Relaxed structures from a DFT study of interstitial O at the 1/2⟨110⟩ edge dislocation in Rh (Fm-3m)

They can include metastable forms and reference structures, such as a clean host or a free molecule. Learned potentials proposed many of the starting structures, and made any amorphous part.

The defect in the dipole's cell (ORh744), relaxed in PBEsol with the first 504 atoms held:
745
Lattice="41.6992 0 0 0.0692 26.1953 2.3156 0 0 9.2623" pbc="T T T"
Rh 36.153 1.019 0.745
Rh 14 1.176 0.719
Rh 38.925 1.153 0.724
Rh 0.006 1.285 0.7
Rh 11.214 1.309 0.691
Rh 2.791 1.379 0.671
Rh 5.601 1.407 0.656
Rh 8.422 1.389 0.664
Rh 22.491 7.32 0.716
Rh 25.157 7.276 0.715
Rh 27.825 7.275 0.715
Rh 30.493 7.317 0.715
Rh 19.832 7.403 0.717
Rh 33.156 7.396 0.716
Rh 17.188 7.516 0.725
Rh 35.806 7.503 0.72
Rh 38.43 7.634 0.739
Rh 33.389 0.894 0.767
Rh 14.578 7.658 0.751
Rh 12.017 7.824 0.811
Rh 41.007 7.792 0.788
Rh 1.848 7.905 0.868
Rh 4.384 7.889 0.949
Rh 9.481 7.899 0.9
Rh 6.939 7.875 0.963
Rh 7.033 3.547 1.344
Rh 12.718 3.399 1.441
Rh 1.308 3.503 1.411
Rh 9.903 3.521 1.391
Rh 4.162 3.551 1.354
Rh 31.953 3.004 1.519
Rh 34.696 3.109 1.502
Rh 37.447 3.234 1.481
Rh 15.493 3.253 1.474
Rh 40.213 3.371 1.452
Rh 21.224 9.548 1.485
Rh 23.859 9.484 1.477
Rh 26.498 9.463 1.474
Rh 29.138 9.481 1.477
Rh 31.776 9.541 1.483
Rh 18.597 9.649 1.496
Rh 34.407 9.638 1.492
Rh 15.987 9.783 1.515
Rh 37.022 9.764 1.509
Rh 13.395 9.936 1.548
Rh 39.62 9.91 1.537
Rh 34.248 16.243 1.51
Rh 36.844 16.389 1.54
Rh 0.509 10.043 1.577
Rh 3.093 10.103 1.615
Rh 5.663 10.103 1.632
Rh 8.229 10.099 1.623
Rh 10.809 10.058 1.59
Rh 13.569 16.535 1.557
Rh 39.457 16.518 1.558
Rh 0.388 16.619 1.567
Rh 10.941 16.633 1.568
Rh 3.026 16.684 1.574
Rh 5.665 16.708 1.577
Rh 8.304 16.691 1.575
Rh 5.607 5.671 1.94
Rh 2.731 5.662 2.002
Rh 8.459 5.662 1.965
Rh 11.401 5.601 2.108
Rh 16.992 5.339 2.244
Rh 35.967 5.327 2.25
Rh 14.24 5.472 2.208
Rh 38.702 5.452 2.223
Rh 41.498 5.583 2.156
Rh 30.432 11.698 2.241
Rh 7.062 25.436 2.25
Rh 27.836 5.09 2.277
Rh 30.541 5.136 2.273
Rh 19.714 5.225 2.262
Rh 33.25 5.219 2.264
Rh 33.052 11.78 2.257
Rh 17.351 11.916 2.278
Rh 35.662 11.901 2.276
Rh 38.263 12.043 2.299
Rh 14.754 12.065 2.305
Rh 12.157 12.201 2.336
Rh 40.862 12.181 2.328
Rh 35.438 18.519 2.309
Rh 38.056 18.652 2.33
Rh 1.667 18.846 2.336
Rh 12.33 18.779 2.334
Rh 40.704 18.763 2.335
Rh 4.334 18.893 2.336
Rh 7.002 18.897 2.336
Rh 9.669 18.858 2.336
Rh 34.92 25 2.33
Rh 37.693 25.135 2.309
Rh 12.598 25.284 2.283
Rh 40.458 25.262 2.287
Rh 1.52 25.368 2.266
Rh 4.286 25.429 2.251
Rh 9.834 25.385 2.261
Rh 1.765 12.274 2.36
Rh 4.365 12.309 2.383
Rh 6.959 12.308 2.386
Rh 9.555 12.281 2.368
Rh 37.538 1.086 3.05
Rh 12.607 1.247 3.021
Rh 40.314 1.221 3.028
Rh 1.398 1.339 3
Rh 4.191 1.401 2.976
Rh 7.014 1.404 2.972
Rh 9.82 1.358 2.991
Rh 23.824 7.293 3.031
Rh 26.491 7.27 3.03
Rh 29.16 7.291 3.031
Rh 21.16 7.357 3.032
Rh 31.826 7.352 3.031
Rh 34.484 7.447 3.033
Rh 18.507 7.456 3.035
Rh 15.878 7.583 3.05
Rh 37.122 7.566 3.042
Rh 31.704 13.924 3.019
Rh 34.305 14.039 3.05
Rh 34.77 0.955 3.071
Rh 13.291 7.742 3.093
Rh 39.725 7.71 3.074
Rh 0.58 7.864 3.14
Rh 36.904 14.182 3.078
Rh 13.514 14.338 3.102
Rh 39.507 14.319 3.099
Rh 0.423 14.427 3.116
Rh 10.9 14.44 3.12
Rh 3.044 14.491 3.131
Rh 5.663 14.512 3.139
Rh 8.281 14.496 3.134
Rh 36.52 20.767 3.131
Rh 39.245 20.887 3.111
Rh 0.26 20.987 3.099
Rh 11.084 21.003 3.098
Rh 2.967 21.057 3.092
Rh 5.671 21.086 3.089
Rh 8.376 21.067 3.091
Rh 3.115 7.908 3.229
Rh 10.748 7.88 3.169
Rh 5.66 7.875 3.282
Rh 8.213 7.888 3.255
Rh 2.727 3.541 3.696
Rh 5.598 3.55 3.658
Rh 8.47 3.543 3.677
Rh 11.318 3.47 3.736
Rh 30.584 2.962 3.841
Rh 33.324 3.054 3.827
Rh 16.875 3.184 3.803
Rh 36.07 3.17 3.808
Rh 14.108 3.325 3.774
Rh 38.828 3.302 3.783
Rh 41.604 3.441 3.75
Rh 22.541 9.511 3.796
Rh 25.179 9.468 3.791
Rh 27.818 9.467 3.79
Rh 30.457 9.506 3.795
Rh 19.909 9.594 3.805
Rh 33.093 9.586 3.803
Rh 17.29 9.713 3.82
Rh 35.717 9.698 3.815
Rh 38.323 9.835 3.837
Rh 14.689 9.859 3.846
Rh 35.545 16.317 3.842
Rh 1.567 23.199 3.843
Rh 9.782 23.215 3.841
Rh 4.304 23.256 3.836
Rh 7.043 23.263 3.835
Rh 12.102 10.006 3.884
Rh 40.914 9.983 3.872
Rh 1.802 10.084 3.913
Rh 4.38 10.106 3.942
Rh 6.945 10.101 3.946
Rh 9.517 10.087 3.924
Rh 38.149 16.457 3.866
Rh 12.256 16.589 3.879
Rh 40.77 16.573 3.879
Rh 1.706 16.656 3.886
Rh 4.346 16.701 3.892
Rh 6.985 16.704 3.892
Rh 9.623 16.667 3.887
Rh 35.018 22.852 3.903
Rh 37.778 22.985 3.877
Rh 12.524 23.124 3.856
Rh 40.526 23.104 3.858
Rh 9.921 5.642 4.338
Rh 4.181 5.672 4.271
Rh 7.027 5.668 4.258
Rh 1.252 5.631 4.398
Rh 15.623 5.404 4.545
Rh 12.839 5.542 4.488
Rh 40.089 5.519 4.515
Rh 26.484 5.084 4.593
Rh 29.188 5.107 4.591
Rh 21.071 5.178 4.583
Rh 31.895 5.173 4.585
Rh 18.355 5.279 4.57
Rh 34.607 5.27 4.573
Rh 37.33 5.388 4.554
Rh 29.122 11.675 4.55
Rh 31.743 11.733 4.564
Rh 34.359 11.836 4.581
Rh 16.052 11.989 4.606
Rh 36.964 11.971 4.602
Rh 13.456 12.138 4.636
Rh 39.562 12.115 4.629
Rh 34.145 18.441 4.602
Rh 36.742 18.589 4.638
Rh 39.378 18.711 4.65
Rh 36.308 25.068 4.635
Rh 39.076 25.2 4.614
Rh 0.14 25.319 4.592
Rh 11.216 25.34 4.587
Rh 2.901 25.405 4.573
Rh 5.673 25.44 4.565
Rh 8.449 25.417 4.569
Rh 0.464 12.235 4.659
Rh 10.856 12.248 4.668
Rh 3.066 12.298 4.689
Rh 5.662 12.311 4.703
Rh 8.256 12.3 4.695
Rh 0.334 18.808 4.651
Rh 11.001 18.823 4.651
Rh 3 18.874 4.652
Rh 5.669 18.9 4.652
Rh 8.336 18.883 4.652
Rh 33.53 24.933 4.658
Rh 0.006 1.285 5.331
Rh 11.214 1.309 5.322
Rh 2.791 1.379 5.302
Rh 5.601 1.407 5.287
Rh 8.422 1.389 5.295
Rh 22.491 7.32 5.347
Rh 25.157 7.276 5.346
Rh 27.825 7.275 5.346
Rh 30.493 7.317 5.347
Rh 19.832 7.403 5.348
Rh 33.156 7.396 5.347
Rh 33.389 0.894 5.398
Rh 36.153 1.019 5.376
Rh 14 1.176 5.35
Rh 38.925 1.153 5.355
Rh 17.188 7.516 5.356
Rh 35.806 7.503 5.351
Rh 38.43 7.634 5.37
Rh 14.578 7.658 5.382
Rh 12.017 7.824 5.443
Rh 41.007 7.792 5.419
Rh 33.005 13.975 5.351
Rh 35.604 14.11 5.38
Rh 14.817 14.272 5.407
Rh 38.204 14.253 5.405
Rh 12.208 14.394 5.427
Rh 40.813 14.378 5.423
Rh 1.733 14.465 5.44
Rh 9.59 14.474 5.443
Rh 37.885 20.829 5.435
Rh 40.603 20.94 5.42
Rh 1.614 21.026 5.41
Rh 9.729 21.04 5.409
Rh 12.44 20.958 5.419
Rh 4.32 21.077 5.406
Rh 7.023 21.083 5.405
Rh 1.848 7.905 5.5
Rh 9.481 7.899 5.531
Rh 4.354 14.506 5.452
Rh 6.972 14.509 5.454
Rh 35.145 20.702 5.464
Rh 4.384 7.889 5.58
Rh 6.939 7.875 5.594
Rh 1.308 3.503 6.042
Rh 7.033 3.547 5.975
Rh 9.903 3.521 6.022
Rh 4.162 3.551 5.985
Rh 34.696 3.109 6.133
Rh 37.447 3.234 6.112
Rh 15.493 3.252 6.105
Rh 12.718 3.399 6.072
Rh 40.213 3.371 6.083
Rh 21.224 9.548 6.116
Rh 23.859 9.484 6.108
Rh 26.498 9.463 6.105
Rh 29.138 9.481 6.108
Rh 31.776 9.541 6.114
Rh 18.597 9.649 6.127
Rh 34.407 9.638 6.123
Rh 15.987 9.783 6.147
Rh 37.022 9.764 6.14
Rh 34.248 16.243 6.141
Rh 5.673 23.266 6.15
Rh 31.953 3.004 6.15
Rh 13.395 9.936 6.179
Rh 39.62 9.91 6.169
Rh 0.509 10.043 6.208
Rh 3.093 10.103 6.246
Rh 10.809 10.058 6.221
Rh 36.844 16.389 6.171
Rh 13.569 16.535 6.188
Rh 39.457 16.518 6.189
Rh 0.388 16.619 6.198
Rh 10.941 16.633 6.199
Rh 3.026 16.684 6.205
Rh 5.665 16.708 6.208
Rh 8.304 16.691 6.206
Rh 36.4 22.92 6.205
Rh 39.153 23.047 6.183
Rh 0.198 23.155 6.166
Rh 2.935 23.233 6.154
Rh 8.413 23.245 6.153
Rh 11.152 23.174 6.163
Rh 5.663 10.103 6.263
Rh 8.229 10.099 6.254
Rh 2.731 5.662 6.633
Rh 5.607 5.671 6.571
Rh 8.459 5.662 6.597
Rh 11.401 5.601 6.739
Rh 14.24 5.472 6.839
Rh 41.498 5.583 6.787
Rh 27.836 5.09 6.908
Rh 30.541 5.136 6.904
Rh 19.714 5.225 6.893
Rh 33.25 5.219 6.895
Rh 16.992 5.339 6.875
Rh 35.967 5.327 6.881
Rh 38.702 5.452 6.854
Rh 30.432 11.698 6.872
Rh 33.052 11.78 6.888
Rh 17.351 11.916 6.909
Rh 35.662 11.901 6.907
Rh 38.263 12.043 6.93
Rh 14.754 12.065 6.936
Rh 35.438 18.519 6.94
Rh 37.693 25.135 6.94
Rh 12.598 25.284 6.914
Rh 40.458 25.262 6.919
Rh 1.52 25.368 6.897
Rh 4.286 25.429 6.883
Rh 7.062 25.436 6.881
Rh 9.834 25.385 6.892
Rh 12.157 12.201 6.967
Rh 40.862 12.181 6.959
Rh 1.765 12.274 6.991
Rh 4.365 12.309 7.014
Rh 6.959 12.308 7.017
Rh 9.555 12.281 6.999
Rh 38.056 18.652 6.961
Rh 1.667 18.846 6.967
Rh 12.33 18.779 6.965
Rh 40.704 18.763 6.967
Rh 4.334 18.893 6.967
Rh 7.002 18.897 6.967
Rh 9.669 18.858 6.967
Rh 34.92 25 6.961
Rh 1.398 1.339 7.631
Rh 4.191 1.401 7.607
Rh 7.014 1.404 7.603
Rh 9.82 1.358 7.622
Rh 31.704 13.924 7.65
Rh 34.77 0.955 7.702
Rh 37.538 1.086 7.681
Rh 12.607 1.247 7.652
Rh 40.314 1.221 7.659
Rh 23.824 7.293 7.662
Rh 26.491 7.27 7.661
Rh 29.16 7.291 7.662
Rh 21.16 7.357 7.663
Rh 31.826 7.352 7.662
Rh 34.484 7.447 7.663
Rh 18.507 7.456 7.666
Rh 15.878 7.583 7.681
Rh 37.122 7.566 7.673
Rh 13.291 7.742 7.723
Rh 39.725 7.71 7.705
Rh 34.305 14.039 7.682
Rh 36.904 14.182 7.709
Rh 13.514 14.338 7.733
Rh 39.507 14.319 7.73
Rh 0.423 14.427 7.747
Rh 39.245 20.887 7.742
Rh 0.26 20.987 7.73
Rh 11.084 21.003 7.729
Rh 2.967 21.057 7.723
Rh 5.671 21.086 7.721
Rh 8.376 21.067 7.722
Rh 0.58 7.864 7.771
Rh 10.748 7.88 7.8
Rh 10.9 14.44 7.751
Rh 3.044 14.491 7.762
Rh 5.663 14.512 7.77
Rh 8.281 14.496 7.765
Rh 36.52 20.767 7.763
Rh 3.115 7.909 7.86
Rh 5.66 7.875 7.913
Rh 8.213 7.888 7.885
Rh 2.727 3.541 8.327
Rh 5.598 3.55 8.288
Rh 8.47 3.543 8.308
Rh 16.874 3.183 8.434
Rh 36.07 3.17 8.439
Rh 14.108 3.325 8.405
Rh 38.828 3.302 8.414
Rh 41.604 3.441 8.381
Rh 11.318 3.469 8.366
Rh 22.541 9.511 8.427
Rh 25.179 9.468 8.421
Rh 27.818 9.467 8.421
Rh 30.457 9.506 8.426
Rh 19.909 9.594 8.436
Rh 33.093 9.586 8.434
Rh 35.717 9.698 8.446
Rh 30.584 2.962 8.472
Rh 33.324 3.054 8.457
Rh 17.29 9.713 8.451
Rh 38.323 9.835 8.468
Rh 14.689 9.859 8.477
Rh 12.102 10.006 8.515
Rh 40.914 9.983 8.503
Rh 1.802 10.084 8.544
Rh 35.545 16.317 8.473
Rh 38.149 16.457 8.497
Rh 12.256 16.589 8.51
Rh 40.77 16.573 8.51
Rh 1.706 16.656 8.517
Rh 4.346 16.701 8.523
Rh 6.985 16.704 8.523
Rh 9.623 16.667 8.518
Rh 35.018 22.852 8.534
Rh 37.778 22.985 8.508
Rh 12.524 23.124 8.487
Rh 40.526 23.104 8.489
Rh 1.567 23.199 8.474
Rh 9.782 23.215 8.472
Rh 4.304 23.256 8.467
Rh 7.043 23.263 8.466
Rh 4.38 10.106 8.573
Rh 6.945 10.101 8.577
Rh 9.517 10.087 8.555
Rh 4.181 5.672 8.902
Rh 7.027 5.668 8.889
Rh 1.251 5.631 9.029
Rh 9.921 5.642 8.969
Rh 12.839 5.542 9.119
Rh 40.089 5.519 9.145
Rh 26.484 5.084 9.224
Rh 29.188 5.107 9.222
Rh 21.071 5.178 9.214
Rh 31.895 5.173 9.216
Rh 18.355 5.279 9.201
Rh 34.607 5.27 9.204
Rh 15.623 5.404 9.176
Rh 37.33 5.388 9.185
Rh 29.122 11.675 9.181
Rh 31.743 11.733 9.195
Rh 34.359 11.836 9.212
Rh 16.052 11.989 9.237
Rh 36.964 11.971 9.233
Rh 34.145 18.441 9.233
Rh 39.076 25.2 9.245
Rh 0.14 25.319 9.223
Rh 11.216 25.34 9.218
Rh 2.901 25.405 9.204
Rh 5.673 25.44 9.196
Rh 8.449 25.417 9.2
Rh 13.456 12.138 9.266
Rh 39.562 12.115 9.259
Rh 0.464 12.235 9.29
Rh 10.856 12.248 9.299
Rh 3.066 12.298 9.32
Rh 5.662 12.311 9.334
Rh 8.256 12.3 9.326
Rh 36.742 18.589 9.269
Rh 39.378 18.711 9.28
Rh 0.334 18.808 9.282
Rh 11.001 18.823 9.282
Rh 3 18.874 9.282
Rh 5.669 18.9 9.283
Rh 8.336 18.883 9.282
Rh 33.53 24.933 9.288
Rh 36.308 25.068 9.266
Rh 33.005 13.975 9.982
Rh 35.604 14.11 10.011
Rh 14.817 14.272 10.038
Rh 38.204 14.253 10.035
Rh 1.614 21.026 10.041
Rh 9.729 21.04 10.04
Rh 12.44 20.958 10.05
Rh 4.32 21.078 10.036
Rh 7.023 21.083 10.036
Rh 12.208 14.394 10.057
Rh 40.813 14.378 10.054
Rh 1.733 14.465 10.071
Rh 4.354 14.506 10.083
Rh 6.972 14.509 10.085
Rh 9.59 14.474 10.074
Rh 35.145 20.702 10.095
Rh 37.885 20.829 10.066
Rh 40.603 20.94 10.051
Rh 36.4 22.92 10.836
Rh 39.153 23.047 10.813
Rh 0.198 23.155 10.796
Rh 2.935 23.233 10.785
Rh 8.413 23.245 10.784
Rh 11.152 23.174 10.794
Rh 5.673 23.266 10.781
Rh 16.775 1.041 0.737
Rh 25.086 0.733 0.787
Rh 27.864 0.738 0.794
Rh 22.311 0.797 0.77
Rh 30.633 0.797 0.787
Rh 19.547 0.906 0.751
Rh 23.952 16.041 1.444
Rh 26.518 16.045 1.432
Rh 29.085 16.056 1.442
Rh 23.74 2.929 1.522
Rh 26.477 2.902 1.527
Rh 29.215 2.932 1.527
Rh 21 3.009 1.511
Rh 18.252 3.122 1.495
Rh 21.363 16.113 1.481
Rh 31.664 16.115 1.474
Rh 18.777 16.263 1.515
Rh 16.184 16.408 1.542
Rh 25.248 18.264 2.118
Rh 27.796 18.258 2.124
Rh 22.574 11.698 2.247
Rh 25.195 11.656 2.235
Rh 27.814 11.655 2.232
Rh 22.735 18.227 2.206
Rh 30.33 18.257 2.188
Rh 22.427 5.137 2.27
Rh 25.132 5.089 2.275
Rh 19.956 11.788 2.261
Rh 20.182 18.391 2.267
Rh 32.866 18.362 2.26
Rh 17.595 18.538 2.31
Rh 14.974 18.669 2.326
Rh 20.922 24.877 2.334
Rh 18.128 25.025 2.317
Rh 15.359 25.161 2.301
Rh 23.724 24.789 2.353
Rh 26.545 24.757 2.383
Rh 29.369 24.792 2.38
Rh 32.147 24.877 2.355
Rh 15.386 1.111 3.045
Rh 26.511 13.844 2.986
Rh 21.312 13.926 3.029
Rh 23.915 13.859 2.999
Rh 29.105 13.862 2.995
Rh 21.734 20.425 3.049
Rh 26.48 0.736 3.113
Rh 20.93 0.848 3.079
Rh 23.698 0.752 3.098
Rh 29.253 0.764 3.108
Rh 32.012 0.842 3.093
Rh 18.162 0.973 3.06
Rh 18.713 14.057 3.055
Rh 16.118 14.201 3.08
Rh 19.148 20.656 3.125
Rh 16.465 20.787 3.11
Rh 13.774 20.906 3.103
Rh 33.767 20.636 3.173
Rh 30.93 20.53 3.29
Rh 25.278 20.489 3.412
Rh 28.013 20.487 3.418
Rh 25.237 16.042 3.747
Rh 25.109 2.908 3.84
Rh 27.849 2.914 3.845
Rh 22.37 2.962 3.832
Rh 19.625 3.065 3.82
Rh 27.799 16.047 3.75
Rh 22.657 16.066 3.78
Rh 30.373 16.075 3.772
Rh 20.07 16.179 3.813
Rh 32.956 16.172 3.808
Rh 17.483 16.337 3.846
Rh 14.879 16.474 3.866
Rh 20.779 22.736 3.918
Rh 32.252 22.72 3.938
Rh 18 22.881 3.885
Rh 15.258 23.012 3.868
O 23.415 20.829 4
Rh 26.634 22.639 4.026
Rh 29.445 22.627 3.987
Rh 23.665 22.762 3.965
Rh 26.533 18.273 4.433
Rh 26.505 11.651 4.547
Rh 23.995 18.193 4.502
Rh 29.068 18.248 4.466
Rh 31.598 18.293 4.543
Rh 23.78 5.108 4.588
Rh 21.265 11.737 4.57
Rh 23.885 11.672 4.555
Rh 18.653 11.849 4.585
Rh 21.456 18.288 4.557
Rh 18.895 18.466 4.61
Rh 16.289 18.604 4.636
Rh 13.655 18.726 4.646
Rh 19.517 24.957 4.642
Rh 16.743 25.095 4.626
Rh 13.976 25.226 4.608
Rh 22.301 24.832 4.667
Rh 25.162 24.768 4.7
Rh 27.971 24.78 4.706
Rh 30.759 24.827 4.685
Rh 25.215 13.848 5.306
Rh 22.613 13.883 5.329
Rh 27.807 13.85 5.305
Rh 30.405 13.886 5.322
Rh 25.081 0.727 5.419
Rh 27.867 0.74 5.428
Rh 22.316 0.789 5.404
Rh 30.633 0.798 5.418
Rh 19.55 0.903 5.384
Rh 16.776 1.039 5.368
Rh 20.011 13.984 5.358
Rh 17.416 14.129 5.385
Rh 17.833 20.723 5.429
Rh 15.137 20.849 5.422
Rh 20.589 20.569 5.47
Rh 32.351 20.576 5.539
Rh 29.444 20.502 5.68
Rh 26.609 20.49 5.77
Rh 23.786 20.418 5.897
Rh 23.739 2.931 6.15
Rh 21.001 3.007 6.141
Rh 18.253 3.121 6.126
Rh 23.947 16.04 6.086
Rh 21.362 16.111 6.115
Rh 26.515 16.053 6.064
Rh 29.084 16.056 6.074
Rh 31.664 16.114 6.106
Rh 18.779 16.261 6.147
Rh 26.476 2.9 6.157
Rh 29.216 2.932 6.159
Rh 16.184 16.408 6.173
Rh 19.399 22.803 6.209
Rh 33.639 22.784 6.235
Rh 16.634 22.948 6.194
Rh 13.889 23.07 6.177
Rh 22.201 22.632 6.257
Rh 25.175 22.622 6.341
Rh 28.018 22.625 6.332
Rh 30.85 22.662 6.277
Rh 22.706 18.225 6.843
Rh 25.256 18.275 6.772
Rh 27.803 18.263 6.76
Rh 30.332 18.256 6.818
Rh 22.426 5.138 6.901
Rh 25.132 5.089 6.906
Rh 22.574 11.698 6.878
Rh 25.195 11.658 6.865
Rh 27.813 11.657 6.863
Rh 19.957 11.788 6.893
Rh 20.18 18.378 6.895
Rh 32.867 18.361 6.892
Rh 17.598 18.538 6.942
Rh 18.13 25.023 6.948
Rh 15.359 25.161 6.932
Rh 14.974 18.668 6.957
Rh 23.723 24.761 6.988
Rh 26.563 24.77 7.024
Rh 29.371 24.794 7.013
Rh 20.923 24.878 6.966
Rh 32.147 24.876 6.986
Rh 26.51 13.848 7.618
Rh 23.914 13.86 7.631
Rh 29.105 13.863 7.626
Rh 26.472 0.723 7.738
Rh 20.931 0.843 7.708
Rh 23.698 0.756 7.724
Rh 29.252 0.763 7.74
Rh 32.013 0.842 7.724
Rh 18.163 0.972 7.691
Rh 15.388 1.109 7.674
Rh 21.31 13.924 7.661
Rh 18.713 14.056 7.688
Rh 16.117 14.201 7.711
Rh 19.219 20.652 7.744
Rh 16.492 20.788 7.741
Rh 13.786 20.906 7.735
Rh 33.761 20.635 7.806
Rh 22.072 20.517 7.907
Rh 30.892 20.53 7.929
Rh 25.187 20.493 8.111
Rh 28.003 20.493 8.053
Rh 19.628 3.062 8.449
Rh 25.235 16.048 8.385
Rh 22.658 16.068 8.414
Rh 27.798 16.052 8.381
Rh 30.372 16.076 8.403
Rh 20.074 16.186 8.446
Rh 32.956 16.172 8.439
Rh 25.107 2.907 8.471
Rh 27.844 2.909 8.474
Rh 22.371 2.962 8.463
Rh 17.484 16.336 8.478
Rh 14.88 16.474 8.497
Rh 20.784 22.728 8.535
Rh 18.014 22.879 8.515
Rh 15.26 23.01 8.499
Rh 23.636 22.586 8.594
Rh 29.435 22.633 8.623
Rh 32.247 22.716 8.567
Rh 26.592 22.622 8.656
Rh 23.981 18.248 9.107
Rh 26.526 18.278 9.063
Rh 29.067 18.254 9.099
Rh 23.78 5.107 9.219
Rh 21.265 11.737 9.201
Rh 23.884 11.67 9.187
Rh 26.505 11.651 9.178
Rh 18.653 11.85 9.216
Rh 21.45 18.297 9.192
Rh 31.597 18.293 9.173
Rh 18.893 18.466 9.236
Rh 13.976 25.225 9.239
Rh 16.288 18.605 9.264
Rh 13.655 18.727 9.277
Rh 25.122 24.75 9.315
Rh 22.323 24.816 9.288
Rh 27.969 24.774 9.337
Rh 30.758 24.828 9.316
Rh 19.524 24.952 9.271
Rh 16.744 25.093 9.256
Rh 25.214 13.842 9.936
Rh 27.807 13.85 9.935
Rh 22.613 13.886 9.96
Rh 30.405 13.886 9.953
Rh 20.011 13.988 9.99
Rh 17.414 14.125 10.014
Rh 20.527 20.579 10.045
Rh 17.831 20.724 10.06
Rh 15.136 20.849 10.054
Rh 32.35 20.576 10.166
Rh 23.648 20.492 10.322
Rh 29.441 20.504 10.325
Rh 26.62 20.489 10.394
Rh 19.398 22.812 10.845
Rh 16.63 22.948 10.821
Rh 13.888 23.07 10.807
Rh 22.198 22.65 10.862
Rh 25.12 22.605 10.921
Rh 30.852 22.663 10.908
Rh 33.638 22.785 10.865
Rh 28.011 22.628 10.958
